Relaxed structures from a DFT study of the coherent interface of C54 TiSi2(001) with Al-terminated α-Al2O3(0001)

They can include metastable forms and reference structures, such as a clean host or a free molecule. Learned potentials proposed many of the starting structures, and made any amorphous part.

A slab (Al32O48Si30Ti15), relaxed in r2SCAN with the first 125 atoms held:
125
Lattice="9.5153 0 0 4.7153 8.2648 0 0 0 29.5998" pbc="T T F"
Si 6.048 2.471 7.231
Ti 3.664 3.751 7.381
Si 8.617 0.687 7.239
Si 3.782 1.157 7.287
Si 1.389 2.037 7.298
Ti 8.591 3.539 7.309
Si 6.201 4.89 7.261
Si 10.885 5.238 7.253
Si 8.502 6.107 7.33
Si 13.196 6.526 7.264
Ti 10.792 7.87 7.286
Ti 6.215 7.668 7.358
Ti 8.47 7.778 9.325
Si 1.402 0.876 9.432
Si 6.115 0.989 9.38
Si 8.509 2.179 9.39
Ti 10.902 3.626 9.391
Si 10.856 6.408 9.379
Si 3.729 2.256 9.482
Ti 6.089 3.665 9.515
Si 8.56 4.976 9.518
Si 3.776 5.128 9.479
Si 6.138 6.272 9.474
Ti 13.283 7.757 9.52
Si 7.306 0.415 11.435
Si 9.606 6.973 11.437
Si 7.367 2.893 11.472
Si 2.547 0.233 11.553
Ti 9.649 1.552 11.644
Si 2.525 2.715 11.632
Si 9.957 4.447 11.616
Ti 12.105 6.015 11.649
Ti 4.997 1.554 11.735
Si 4.663 4.332 11.677
Si 5.191 7.04 11.675
Ti 7.371 5.62 11.799
Si 10.878 7.762 13.319
Si 8.719 3.451 13.361
Si 6.085 3.567 13.394
Si 2.486 4.264 13.371
Si 8.351 7.569 13.414
Si 13.436 7.941 13.373
Ti 4.657 5.58 14.237
Ti 9.752 5.572 14.374
Ti 7.25 1.51 14.493
Al 4.752 0.006 15.576
Al 7.139 4.145 15.577
Al 0.082 0.014 15.657
Al 2.447 4.068 15.713
O 5.711 1.417 16.091
O 8.082 5.533 16.111
O 3.316 5.58 16.121
O 5.572 6.76 16.104
O 10.308 6.771 16.136
O 7.9 0.126 16.213
O 0.901 1.422 16.217
O 7.918 2.654 16.198
O 5.487 4.23 16.208
O 10.261 4.23 16.179
O 3.175 0.046 16.282
O 3.223 2.65 16.265
Al 7.17 6.872 17.032
Al 11.916 6.899 17.03
Al 4.807 2.75 17.053
Al 9.559 2.752 17.056
Al 2.426 1.366 17.347
Al 4.788 5.507 17.415
Al 9.537 5.499 17.431
Al 7.184 1.372 17.474
O 4.092 1.476 18.347
O 6.265 2.75 18.327
O 11.013 2.763 18.337
O 8.803 4.025 18.323
O 6.437 5.605 18.313
O 11.199 5.61 18.311
O 8.631 6.854 18.343
O 13.383 6.898 18.306
O 6.402 8.142 18.331
O 11.154 8.15 18.319
O 8.813 1.486 18.367
O 4.062 4.046 18.353
Al 0.062 0.001 19.196
Al 2.415 4.124 19.196
Al 7.167 4.132 19.199
Al 9.513 8.258 19.192
Al 4.785 2.741 19.643
Al 9.557 2.747 19.646
Al 7.147 6.882 19.632
Al 11.909 6.878 19.639
O 0.782 1.28 20.525
O 5.543 1.281 20.524
O 3.156 2.845 20.528
O 7.918 2.848 20.525
O 5.688 4.117 20.519
O 10.443 4.126 20.521
O 3.136 5.417 20.518
O 7.891 5.414 20.518
O 5.515 6.972 20.52
O 10.278 6.975 20.519
O 8.045 8.249 20.52
O 12.801 8.248 20.518
Al 2.422 1.373 21.526
Al 7.179 1.374 21.527
Al 4.78 5.505 21.523
Al 9.536 5.507 21.524
Al 2.404 4.128 21.796
Al 7.163 4.127 21.796
Al 4.764 8.259 21.795
Al 9.524 8.261 21.793
O 1.623 0.095 22.666
O 6.381 0.096 22.668
O 3.927 1.309 22.664
O 8.684 1.309 22.664
O 1.713 2.71 22.668
O 6.473 2.71 22.67
O 3.98 4.229 22.664
O 8.738 4.23 22.667
O 6.283 5.442 22.664
O 11.041 5.442 22.665
O 4.073 6.841 22.666
O 8.832 6.842 22.663
Al 4.79 2.753 22.808
Al 9.547 2.754 22.81
Al 7.149 6.885 22.802
Al 11.906 6.885 22.806

A slab (Al32O48Si30Ti15), relaxed in r2SCAN with the first 125 atoms held:
125
Lattice="9.5153 0 0 4.7153 8.2648 0 0 0 29.5998" pbc="T T F"
Si 7.193 2.196 7.018
Ti 4.858 3.689 7.036
Si 4.955 0.907 7.025
Si 9.591 1.311 7.047
Si 2.332 2.605 6.982
Ti 9.466 3.904 7.041
Si 11.986 5.056 6.975
Si 7.199 5.445 6.976
Si 4.819 6.313 7.011
Si 9.549 6.716 7.021
Ti 7.151 8.076 7.041
Ti 12.057 7.862 7.073
Ti 7.215 3.814 9.057
Si 4.845 5.171 9.14
Si 7.159 6.577 9.117
Ti 4.78 7.949 9.086
Si 7.205 1.078 9.183
Si 2.461 1.156 9.167
Si 4.794 2.403 9.233
Si 9.56 2.469 9.2
Ti 2.442 3.843 9.23
Si 9.617 5.264 9.152
Si 11.931 6.506 9.192
Ti 9.544 7.956 9.278
Si 6.169 4.757 11.157
Si 8.309 0.364 11.316
Si 8.314 2.908 11.328
Si 3.529 3.059 11.297
Si 10.796 4.663 11.316
Ti 8.44 5.978 11.345
Si 6.071 7.248 11.278
Si 3.451 0.391 11.412
Ti 1.198 1.712 11.378
Ti 5.927 1.666 11.426
Ti 3.728 5.894 11.402
Si 10.878 7.236 11.392
Si 5.172 3.763 13.011
Si 4.743 7.826 13.125
Si 7.71 4.264 13.18
Si 9.436 7.805 13.203
Si 10.309 3.359 13.254
Ti 3.428 2.018 13.537
Si 11.851 5.331 13.453
Ti 9.47 5.452 14.599
Ti 4.59 5.576 14.64
Al 9.525 0.047 15.602
Al 7.165 4.032 15.606
Al 2.375 4.074 15.601
Al 9.511 8.256 15.651
O 3.228 2.609 16.038
O 5.481 4.225 16.132
O 5.495 6.758 16.148
O 3.137 0.001 16.204
O 0.89 1.413 16.19
O 5.647 1.396 16.196
O 7.947 2.644 16.242
O 10.23 4.217 16.199
O 8.037 5.507 16.169
O 10.269 6.736 16.205
O 12.617 8.26 16.221
O 3.292 5.478 16.264
Al 4.778 2.723 17.031
Al 7.128 6.865 17.047
Al 9.527 2.718 17.073
Al 11.894 6.876 17.083
Al 2.394 1.329 17.312
Al 7.16 1.345 17.322
Al 4.76 5.488 17.519
Al 9.522 5.492 17.519
O 4.02 1.466 18.32
O 6.23 2.746 18.318
O 11.018 2.742 18.297
O 4.028 3.994 18.326
O 6.414 5.58 18.328
O 6.377 8.12 18.317
O 11.14 8.13 18.335
O 8.797 1.462 18.362
O 8.801 4.016 18.368
O 11.172 5.586 18.36
O 8.594 6.856 18.36
O 13.362 6.854 18.378
Al 2.387 4.091 19.209
Al 7.144 4.09 19.206
Al 4.748 8.257 19.197
Al 9.498 8.263 19.187
Al 4.769 2.721 19.631
Al 9.523 2.72 19.65
Al 7.128 6.867 19.652
Al 11.885 6.866 19.667
O 0.763 1.262 20.523
O 5.512 1.261 20.514
O 3.138 2.826 20.525
O 7.889 2.826 20.533
O 5.659 4.1 20.521
O 10.423 4.092 20.529
O 3.116 5.39 20.533
O 7.867 5.394 20.53
O 5.498 6.956 20.533
O 10.25 6.955 20.535
O 8.02 8.237 20.524
O 12.778 8.234 20.54
Al 2.4 1.355 21.528
Al 7.155 1.354 21.53
Al 4.756 5.485 21.536
Al 9.512 5.486 21.535
Al 2.384 4.11 21.805
Al 7.139 4.109 21.803
Al 4.739 8.24 21.803
Al 9.496 8.239 21.795
O 1.599 0.079 22.672
O 6.353 0.08 22.671
O 3.903 1.29 22.664
O 8.662 1.293 22.671
O 1.694 2.689 22.673
O 6.447 2.689 22.67
O 3.957 4.209 22.677
O 8.714 4.209 22.674
O 6.259 5.421 22.674
O 11.018 5.424 22.673
O 4.048 6.822 22.677
O 8.804 6.823 22.672
Al 4.766 2.733 22.811
Al 9.527 2.735 22.817
Al 7.122 6.867 22.812
Al 11.88 6.87 22.815

A slab (Al32O48Si30Ti15), relaxed in r2SCAN with the first 125 atoms held:
125
Lattice="9.5153 0 0 4.7153 8.2648 0 0 0 29.5998" pbc="T T F"
Si 7.133 2.139 6.998
Ti 4.803 3.643 7.006
Si 4.894 0.854 7.004
Si 2.272 2.545 6.977
Ti 9.404 3.836 7.039
Si 11.918 5.002 6.971
Si 7.165 5.403 6.952
Si 4.774 6.268 6.987
Si 9.506 6.661 7.011
Ti 11.996 7.809 7.029
Si 9.539 1.273 7.089
Ti 7.099 8.022 7.067
Ti 7.169 3.767 9.028
Si 4.808 5.111 9.115
Si 11.868 6.448 9.143
Si 7.131 6.485 9.123
Ti 4.737 7.879 9.064
Si 7.155 1.005 9.163
Si 2.379 1.091 9.197
Si 4.744 2.338 9.172
Ti 2.392 3.775 9.221
Si 9.56 5.201 9.157
Si 9.509 2.423 9.256
Ti 9.497 7.906 9.264
Si 6.116 4.601 11.148
Si 6.034 7.146 11.229
Si 8.265 0.281 11.3
Si 8.162 2.84 11.276
Si 3.459 2.921 11.291
Si 10.801 4.736 11.286
Si 3.372 0.277 11.393
Ti 1.106 1.596 11.446
Ti 5.841 1.606 11.391
Ti 3.686 5.838 11.389
Ti 8.402 5.86 11.391
Si 10.848 7.21 11.354
Si 5.211 3.596 13.034
Si 9.614 3.633 12.997
Si 4.77 7.704 13.118
Si 2.739 4.331 13.235
Si 9.43 7.82 13.187
Si 7.002 5.397 13.446
Ti 3.407 1.823 13.564
Ti 4.681 5.509 14.618
Ti 9.296 5.538 14.622
Al 9.515 0.011 15.598
Al 7.14 4.071 15.606
Al 4.788 0 15.658
Al 2.357 4.065 15.653
O 3.198 2.597 16.085
O 7.883 0.004 16.207
O 0.869 1.399 16.176
O 5.627 1.401 16.208
O 7.916 2.662 16.215
O 5.456 4.213 16.165
O 10.198 4.215 16.16
O 3.264 5.502 16.206
O 10.255 6.728 16.168
O 5.481 6.754 16.206
O 7.839 8.264 16.205
O 8.033 5.498 16.269
Al 9.503 2.717 17.045
Al 4.758 2.719 17.056
Al 7.109 6.877 17.08
Al 11.879 6.879 17.066
Al 2.371 1.333 17.321
Al 7.145 1.352 17.312
Al 4.744 5.497 17.517
Al 9.501 5.486 17.529
O 4.003 1.467 18.336
O 8.777 1.463 18.348
O 6.212 2.746 18.329
O 10.994 2.748 18.289
O 4.004 4.005 18.328
O 11.154 5.583 18.345
O 6.364 8.131 18.332
O 11.119 8.128 18.325
O 8.784 4.009 18.374
O 6.392 5.585 18.356
O 8.584 6.865 18.376
O 13.336 6.856 18.375
Al 4.77 0.001 19.195
Al 2.366 4.092 19.211
Al 7.125 4.092 19.213
Al 4.725 8.261 19.195
Al 4.751 2.724 19.643
Al 9.503 2.723 19.642
Al 7.111 6.868 19.669
Al 11.866 6.868 19.661
O 0.741 1.266 20.521
O 5.495 1.262 20.521
O 3.117 2.829 20.527
O 7.872 2.827 20.537
O 5.639 4.1 20.531
O 10.405 4.095 20.528
O 3.095 5.393 20.533
O 7.851 5.396 20.541
O 5.477 6.96 20.538
O 10.235 6.957 20.538
O 8.002 8.24 20.538
O 12.758 8.238 20.536
Al 2.38 1.357 21.532
Al 7.137 1.357 21.534
Al 4.736 5.488 21.54
Al 9.494 5.488 21.54
Al 2.365 4.112 21.806
Al 7.121 4.112 21.81
Al 4.72 8.242 21.802
Al 9.477 8.242 21.803
O 1.579 0.082 22.676
O 6.336 0.083 22.676
O 3.885 1.295 22.671
O 8.643 1.293 22.672
O 1.674 2.692 22.674
O 6.43 2.692 22.677
O 3.937 4.212 22.68
O 8.697 4.211 22.68
O 6.24 5.425 22.68
O 10.999 5.425 22.675
O 4.028 6.825 22.678
O 8.787 6.826 22.68
Al 4.749 2.737 22.821
Al 9.508 2.736 22.816
Al 7.104 6.871 22.82
Al 11.861 6.871 22.815

A slab (Al32O48Si32Ti16), relaxed in r2SCAN with the first 128 atoms held:
128
Lattice="9.5153 0 0 4.7153 8.2648 0 0 0 29.5998" pbc="T T F"
Si 6.982 2.134 7.013
Ti 4.692 3.666 7.074
Si 4.717 0.844 6.973
Si 9.393 1.272 7
Si 2.155 2.559 6.961
Si 11.814 4.998 6.977
Si 6.99 5.403 7.018
Si 4.584 6.267 6.987
Si 9.307 6.677 7.008
Ti 6.891 7.988 7.022
Ti 9.282 3.875 7.065
Ti 11.83 7.813 7.053
Ti 6.997 3.771 9.05
Si 2.273 1.1 9.096
Si 9.305 2.419 9.148
Si 11.734 6.422 9.134
Ti 4.59 7.903 9.067
Si 7.027 0.986 9.192
Si 4.591 2.296 9.176
Ti 2.224 3.763 9.234
Si 4.641 5.16 9.162
Si 9.392 5.23 9.203
Si 6.937 6.52 9.167
Ti 9.34 7.91 9.248
Ti 1.026 1.729 11.245
Si 5.742 4.172 11.167
Si 10.603 7.034 11.241
Si 3.267 0.374 11.308
Si 8.277 0.38 11.255
Si 8.142 3.141 11.34
Si 5.813 7.354 11.258
Ti 5.776 1.523 11.407
Si 3.441 3.044 11.351
Si 10.519 4.442 11.371
Ti 3.411 5.831 11.364
Ti 8.155 5.925 11.399
Si 5.655 5.689 12.984
Si 11.928 7.796 13.145
Si 9.269 7.813 13.153
Si 1.052 0.406 13.389
Si 5.755 3.03 13.36
Si 10.506 3.066 13.374
Si 3.402 4.344 13.382
Si 8.232 4.462 13.47
Ti 3.387 1.749 13.649
Ti 8.255 1.788 13.587
Ti 10.634 5.697 13.737
Ti 7.24 6.816 14.603
Al 4.76 0.011 15.649
Al 14.15 8.257 15.599
Al 2.355 4.075 15.694
Al 7.078 4.096 15.674
O 10.895 5.551 15.868
O 3.833 1.476 15.963
O 8.597 1.485 16.033
O 10.974 2.699 16.246
O 6.327 5.628 16.18
O 8.539 6.871 16.226
O 13.324 6.861 16.224
O 6.325 8.129 16.212
O 6.184 2.731 16.258
O 3.966 4.111 16.305
O 8.68 4.069 16.332
O 11.072 8.225 16.257
Al 2.33 1.356 17.047
Al 7.077 1.401 17.07
Al 4.69 5.547 17.075
Al 9.453 5.492 17.064
Al 4.721 2.809 17.394
Al 9.47 2.761 17.356
Al 11.865 6.961 17.384
Al 7.064 6.887 17.519
O 3.105 0.118 18.325
O 7.853 0.134 18.343
O 0.863 1.363 18.313
O 5.604 1.398 18.341
O 3.092 2.635 18.337
O 10.233 4.256 18.32
O 3.204 5.548 18.337
O 10.209 6.777 18.293
O 7.845 2.64 18.362
O 5.46 4.273 18.361
O 7.997 5.536 18.389
O 5.434 6.793 18.381
Al 4.752 0.006 19.197
Al 9.486 0.02 19.215
Al 7.102 4.13 19.212
Al 11.86 4.141 19.187
Al 2.362 1.397 19.646
Al 7.116 1.397 19.652
Al 4.717 5.525 19.663
Al 9.482 5.515 19.652
O 1.47 0.023 20.53
O 6.223 0.016 20.517
O 3.989 1.291 20.536
O 8.749 1.291 20.542
O 6.372 2.858 20.534
O 11.126 2.858 20.515
O 8.585 4.147 20.535
O 3.819 4.151 20.522
O 11.105 5.428 20.535
O 8.739 6.993 20.517
O 13.485 6.992 20.537
O 6.348 5.428 20.554
Al 4.73 2.764 21.532
Al 9.488 2.764 21.535
Al 7.09 6.897 21.538
Al 11.846 6.897 21.534
Al 4.747 0.011 21.798
Al 9.504 0.011 21.812
Al 7.104 4.145 21.813
Al 11.862 4.144 21.795
O 5.439 1.427 22.671
O 10.198 1.43 22.676
O 3.225 2.828 22.665
O 7.985 2.829 22.679
O 5.528 4.039 22.681
O 10.292 4.038 22.674
O 7.802 5.563 22.679
O 12.555 5.56 22.672
O 5.585 6.963 22.681
O 10.342 6.962 22.669
O 7.891 8.17 22.674
O 12.643 8.174 22.68
Al 2.366 1.382 22.807
Al 7.12 1.386 22.824
Al 4.722 5.518 22.819
Al 9.484 5.515 22.815

A slab (Al32O48Si32Ti16), relaxed in r2SCAN with the first 128 atoms held:
128
Lattice="9.5153 0 0 4.7153 8.2648 0 0 0 29.5998" pbc="T T F"
Si 7.238 2.888 7.045
Ti 4.929 4.58 7.083
Si 9.6 1.571 6.975
Si 4.885 2.023 7.046
Si 2.493 3.264 6.971
Ti 9.551 4.406 7.035
Si 12.007 5.762 6.977
Si 9.562 6.968 7.044
Si 4.804 7.368 7.005
Ti 7.146 0.294 7.101
Ti 2.564 0.42 7.078
Si 7.22 6.095 7.082
Ti 4.854 0.362 9.048
Si 2.54 1.801 9.137
Si 9.609 3.025 9.096
Ti 7.224 4.481 9.125
Ti 9.631 0.364 9.243
Si 7.237 1.738 9.204
Si 4.838 3.16 9.224
Ti 11.977 4.497 9.218
Si 9.618 5.851 9.193
Si 4.818 5.976 9.154
Si 11.941 7.147 9.17
Si 7.199 7.261 9.232
Si 5.994 5.329 11.218
Si 10.832 8.196 11.161
Si 3.705 0.988 11.341
Ti 10.817 2.411 11.266
Si 3.588 3.719 11.32
Si 8.535 3.759 11.264
Si 10.708 5.042 11.339
Si 8.419 1.067 11.363
Ti 6.078 2.572 11.408
Ti 8.409 6.478 11.404
Ti 13.163 6.534 11.396
Si 6.034 7.947 11.392
Si 10.905 6.739 13.025
Si 4.686 4.582 13.168
Si 7.314 4.585 13.167
Si 1.357 1.056 13.393
Si 6.098 1.077 13.366
Si 10.795 3.697 13.424
Si 13.183 8.049 13.394
Si 8.345 7.92 13.486
Ti 3.612 2.327 13.599
Ti 8.462 2.373 13.62
Ti 5.946 6.695 13.758
Ti 9.323 5.565 14.628
Al 2.414 4.128 15.625
Al 4.769 0.025 15.697
Al 9.497 0.054 15.712
Al 7.092 4.103 15.671
O 5.674 6.842 15.876
O 8.008 2.641 16.009
O 3.251 2.637 16.063
O 10.238 4.258 16.236
O 3.242 5.526 16.243
O 8.025 5.512 16.246
O 10.237 6.759 16.201
O 7.885 0.01 16.317
O 0.877 1.428 16.265
O 5.662 1.392 16.273
O 5.493 4.164 16.276
O 3.168 0.053 16.353
Al 4.774 2.721 17.091
Al 9.519 2.767 17.072
Al 11.876 6.842 17.094
Al 7.112 6.895 17.084
Al 7.134 1.32 17.403
Al 2.382 1.363 17.377
Al 4.698 5.424 17.408
Al 9.501 5.5 17.542
O 10.987 2.759 18.336
O 6.356 5.611 18.312
O 6.332 8.132 18.339
O 4.006 1.482 18.383
O 8.76 1.486 18.358
O 6.245 2.725 18.361
O 3.997 3.988 18.366
O 8.746 4.006 18.351
O 11.133 5.595 18.402
O 13.363 6.84 18.355
O 8.568 6.851 18.409
O 11.108 8.116 18.377
Al 2.364 4.103 19.238
Al 7.098 4.117 19.218
Al 4.705 8.247 19.207
Al 9.467 8.258 19.231
Al 4.735 2.725 19.673
Al 9.489 2.726 19.668
Al 7.084 6.873 19.672
Al 11.849 6.863 19.683
O 0.725 1.265 20.537
O 5.628 4.107 20.538
O 7.827 5.395 20.537
O 12.748 8.237 20.542
O 5.48 1.264 20.554
O 3.102 2.832 20.564
O 7.862 2.832 20.557
O 10.381 4.1 20.552
O 3.081 5.396 20.558
O 5.461 6.96 20.555
O 10.219 6.96 20.573
O 7.981 8.241 20.555
Al 2.363 1.359 21.556
Al 7.121 1.359 21.553
Al 4.72 5.491 21.555
Al 9.476 5.491 21.559
Al 2.347 4.112 21.834
Al 7.103 4.112 21.819
Al 4.705 8.244 21.816
Al 9.462 8.243 21.832
O 1.559 0.085 22.694
O 6.323 0.084 22.701
O 3.866 1.294 22.7
O 8.626 1.295 22.685
O 1.653 2.693 22.698
O 6.411 2.696 22.692
O 3.924 4.214 22.702
O 8.675 4.218 22.695
O 6.224 5.426 22.689
O 10.981 5.425 22.701
O 4.012 6.828 22.693
O 8.765 6.825 22.699
Al 4.73 2.737 22.845
Al 9.485 2.741 22.828
Al 7.082 6.873 22.836
Al 11.845 6.871 22.839

A slab (Al32O48Si32Ti16), relaxed in r2SCAN with the first 128 atoms held:
128
Lattice="9.5153 0 0 4.7153 8.2648 0 0 0 29.5998" pbc="T T F"
Si 6.97 2.818 7.329
Ti 4.684 4.394 7.337
Si 4.683 1.556 7.278
Si 9.33 1.867 7.312
Si 2.121 3.244 7.275
Ti 9.232 4.538 7.336
Si 11.801 5.676 7.268
Si 6.938 6.109 7.328
Si 4.574 7.066 7.312
Si 9.218 7.39 7.27
Ti 7.04 0.22 7.394
Ti 2.146 0.442 7.399
Si 4.608 2.999 9.41
Si 9.375 3.079 9.421
Ti 6.952 4.462 9.387
Si 4.524 5.856 9.419
Si 9.292 5.934 9.405
Ti 4.592 0.334 9.545
Ti 9.352 0.334 9.45
Si 7.003 1.693 9.511
Si 2.252 1.79 9.51
Ti 11.71 4.464 9.518
Si 11.652 7.146 9.507
Si 6.901 7.238 9.511
Si 5.756 5.341 11.434
Si 3.423 3.556 11.487
Si 8.14 3.588 11.454
Si 10.47 5.374 11.468
Si 8.184 0.966 11.648
Si 3.392 0.972 11.679
Ti 5.781 2.489 11.725
Ti 10.531 2.527 11.735
Ti 8.116 6.445 11.722
Ti 12.88 6.408 11.731
Si 5.717 7.968 11.653
Si 10.512 7.96 11.683
Si 4.58 4.476 13.352
Si 6.948 4.466 13.418
Si 9.33 4.469 13.352
Si 11.706 4.467 13.411
Si 1.091 0.993 13.669
Si 5.852 0.998 13.688
Si 8.081 7.949 13.695
Si 12.842 7.957 13.676
Ti 3.406 2.292 14.001
Ti 8.164 2.288 13.998
Ti 5.739 6.676 13.972
Ti 10.498 6.671 13.98
Al 4.792 0.117 15.927
Al 9.548 0.118 15.923
Al 7.16 4.245 15.879
Al 11.92 4.246 15.877
O 3.287 2.717 16.133
O 8.049 2.717 16.124
O 5.646 6.872 16.129
O 10.4 6.869 16.143
O 3.295 5.617 16.435
O 8.051 5.615 16.436
O 3.18 0.119 16.524
O 7.935 0.118 16.519
O 0.932 1.48 16.478
O 5.69 1.48 16.484
O 5.544 4.239 16.48
O 10.303 4.239 16.479
Al 4.795 2.816 17.263
Al 9.554 2.816 17.26
Al 7.156 6.93 17.262
Al 11.915 6.93 17.264
Al 2.388 1.391 17.623
Al 7.145 1.389 17.626
Al 4.749 5.518 17.58
Al 9.509 5.52 17.577
O 4.022 1.55 18.547
O 8.779 1.549 18.544
O 4.004 4.054 18.519
O 8.762 4.054 18.517
O 6.378 5.679 18.527
O 11.137 5.678 18.529
O 8.622 6.916 18.547
O 13.38 6.917 18.546
O 6.359 8.182 18.535
O 11.118 8.181 18.538
O 6.263 2.792 18.556
O 11.02 2.791 18.555
Al 4.767 0.043 19.406
Al 9.526 0.043 19.405
Al 7.13 4.184 19.397
Al 11.887 4.183 19.398
Al 9.511 2.794 19.848
Al 7.107 6.926 19.847
Al 11.864 6.925 19.848
Al 4.753 2.793 19.85
O 3.287 0.035 20.722
O 8.046 0.036 20.721
O 5.497 1.326 20.724
O 10.255 1.326 20.723
O 3.126 2.896 20.742
O 7.884 2.896 20.741
O 5.644 4.172 20.72
O 10.402 4.172 20.719
O 7.853 5.458 20.716
O 12.611 5.459 20.717
O 5.482 7.025 20.742
O 10.239 7.025 20.743
Al 2.381 1.423 21.731
Al 7.139 1.423 21.731
Al 4.739 5.555 21.73
Al 9.496 5.555 21.73
Al 4.766 0.043 22.004
Al 9.523 0.043 22.003
Al 7.123 4.176 21.999
Al 11.88 4.176 22
O 1.581 0.149 22.876
O 6.339 0.148 22.877
O 3.885 1.357 22.871
O 8.642 1.357 22.87
O 1.669 2.759 22.869
O 6.427 2.759 22.869
O 3.938 4.282 22.874
O 8.696 4.282 22.873
O 6.243 5.489 22.869
O 11.001 5.489 22.87
O 4.027 6.89 22.87
O 8.785 6.89 22.87
Al 4.745 2.804 23.011
Al 9.502 2.804 23.01
Al 7.103 6.935 23.013
Al 11.861 6.935 23.014

A slab (Al32O48Si36Ti18), relaxed in r2SCAN with the first 134 atoms held:
134
Lattice="9.5153 0 0 4.7153 8.2648 0 0 0 29.5998" pbc="T T F"
Ti 0.074 0.045 5.383
Si 7.102 6.592 5.376
Si 7.142 1.21 5.331
Si 9.509 2.856 5.313
Si 9.524 5.342 5.324
Si 11.839 6.967 5.336
Si 2.386 1.586 5.396
Si 4.748 2.448 5.401
Ti 7.055 4.01 5.379
Ti 2.455 4.163 5.395
Si 4.739 5.732 5.372
Ti 9.406 8.147 5.404
Ti 4.75 4.093 7.407
Ti 7.104 8.218 7.408
Si 9.541 1.429 7.462
Si 7.085 2.637 7.48
Si 2.378 2.723 7.545
Si 7.129 5.447 7.513
Si 11.908 5.544 7.482
Si 9.467 6.749 7.475
Si 4.723 6.875 7.515
Si 4.767 1.32 7.562
Ti 9.507 4.088 7.564
Ti 11.85 8.228 7.572
Si 1.096 0.64 9.598
Ti 8.327 2.032 9.628
Si 6.009 3.438 9.629
Si 3.501 4.723 9.589
Ti 10.694 6.162 9.638
Si 8.402 7.559 9.594
Si 5.861 0.63 9.715
Ti 3.56 2.003 9.736
Si 10.788 3.413 9.685
Si 8.205 4.763 9.663
Ti 5.933 6.176 9.66
Si 13.14 7.559 9.671
Si 7.117 8.243 11.545
Si 8.219 0.642 11.732
Si 8.451 3.449 11.733
Si 4.743 4.054 11.687
Si 10.554 4.731 11.734
Ti 12.945 6.151 11.735
Ti 6.043 1.964 11.847
Ti 10.639 2.069 11.826
Ti 8.367 6.113 11.807
Si 10.845 7.482 11.83
Si 5.897 6.163 12.25
Si 3.583 2.006 12.457
Si 2.69 4.158 13.211
Si 6.883 4.245 13.194
Si 4.644 7.829 13.334
Si 9.227 8.135 13.291
Ti 11.756 6.923 14.476
Ti 7.047 6.955 14.492
Al 2.357 4.101 15.633
Al 7.095 4.105 15.627
Al 4.724 0.11 15.689
Al 9.475 0.099 15.688
O 11.071 5.675 16.046
O 6.325 5.691 16.076
O 8.541 6.903 16.143
O 13.284 6.897 16.141
O 6.39 8.231 16.113
O 11.148 8.218 16.112
O 3.932 1.518 16.234
O 8.687 1.513 16.217
O 6.232 2.742 16.224
O 10.988 2.743 16.206
O 3.987 4.144 16.222
O 8.732 4.142 16.197
Al 9.457 5.543 17.011
Al 4.705 5.55 17.023
Al 2.354 1.442 17.064
Al 7.114 1.438 17.063
Al 4.726 2.811 17.325
Al 9.478 2.811 17.308
Al 7.094 6.934 17.46
Al 11.851 6.935 17.458
O 3.089 0.133 18.339
O 7.848 0.134 18.335
O 0.889 1.405 18.313
O 5.65 1.401 18.318
O 5.468 4.309 18.306
O 10.225 4.306 18.291
O 3.235 5.568 18.33
O 7.996 5.566 18.328
O 5.428 6.846 18.28
O 10.188 6.841 18.276
O 3.094 2.694 18.356
O 7.856 2.693 18.353
Al 4.74 0.054 19.193
Al 9.498 0.057 19.193
Al 7.1 4.166 19.176
Al 11.854 4.167 19.175
Al 2.358 1.433 19.635
Al 7.115 1.433 19.635
Al 4.716 5.55 19.627
Al 9.473 5.55 19.621
O 1.465 0.052 20.512
O 6.224 0.051 20.512
O 3.992 1.324 20.52
O 8.749 1.323 20.519
O 6.365 2.895 20.509
O 11.121 2.895 20.508
O 3.822 4.188 20.512
O 8.581 4.188 20.509
O 6.348 5.467 20.506
O 11.104 5.465 20.503
O 8.737 7.021 20.503
O 13.494 7.022 20.504
Al 4.729 2.799 21.514
Al 9.486 2.799 21.513
Al 7.088 6.931 21.513
Al 11.845 6.931 21.512
Al 4.748 0.044 21.788
Al 9.505 0.044 21.789
Al 7.102 4.178 21.78
Al 11.859 4.177 21.779
O 7.981 2.863 22.65
O 5.438 1.463 22.658
O 10.195 1.463 22.658
O 3.223 2.862 22.65
O 5.529 4.076 22.654
O 10.286 4.076 22.653
O 7.793 5.596 22.651
O 12.55 5.596 22.65
O 5.583 6.994 22.655
O 10.341 6.993 22.654
O 7.887 8.205 22.656
O 12.644 8.206 22.656
Al 2.362 1.417 22.798
Al 7.12 1.418 22.799
Al 4.717 5.551 22.79
Al 9.475 5.55 22.789
